Relaxed crystal structures

Ca9Si5 (P63/m), relaxed in r2SCAN:
{"group": "P6_3/m", "cell": {"a": 8.071, "c": 13.5}, "sites": [["Ca", "6h", 0.3523, 0.0869, 0.25], ["Ca", "12i", 0.088, 0.6925, 0.0774], ["Si", "2c", "1/3", "2/3", 0.25], ["Si", "4e", 0, 0, 0.0944], ["Si", "4f", "1/3", "2/3", 0.588]]}

Mg9Sn5 (P63/m), relaxed in r2SCAN:
{"group": "P6_3/m", "cell": {"a": 7.628, "c": 13.271}, "sites": [["Mg", "6h", 0.3559, 0.0697, 0.25], ["Mg", "12i", 0.0841, 0.6774, 0.083], ["Sn", "2c", "1/3", "2/3", 0.25], ["Sn", "4e", 0, 0, 0.1149], ["Sn", "4f", "1/3", "2/3", 0.588]]}

Ca9Ge5 (P63/m), relaxed in r2SCAN:
{"group": "P6_3/m", "cell": {"a": 8.101, "c": 13.578}, "sites": [["Ca", "6h", 0.3556, 0.0877, 0.25], ["Ca", "12i", 0.088, 0.6933, 0.078], ["Ge", "2c", "1/3", "2/3", 0.25], ["Ge", "4e", 0, 0, 0.102], ["Ge", "4f", "1/3", "2/3", 0.5876]]}

Mg9Ge5 (P63/m), relaxed in r2SCAN:
{"group": "P6_3/m", "cell": {"a": 7.193, "c": 12.407}, "sites": [["Mg", "6h", 0.3507, 0.0732, 0.25], ["Mg", "12i", 0.0841, 0.6803, 0.0831], ["Ge", "2c", "1/3", "2/3", 0.25], ["Ge", "4e", 0, 0, 0.1074], ["Ge", "4f", "1/3", "2/3", 0.5868]]}

Sr9Ge5 (P63/m), relaxed in r2SCAN:
{"group": "P6_3/m", "cell": {"a": 8.6, "c": 14.48}, "sites": [["Sr", "6h", 0.3547, 0.0874, 0.25], ["Sr", "12i", 0.0855, 0.6926, 0.0771], ["Ge", "2c", "1/3", "2/3", 0.25], ["Ge", "4e", 0, 0, 0.0957], ["Ge", "4f", "1/3", "2/3", 0.5884]]}
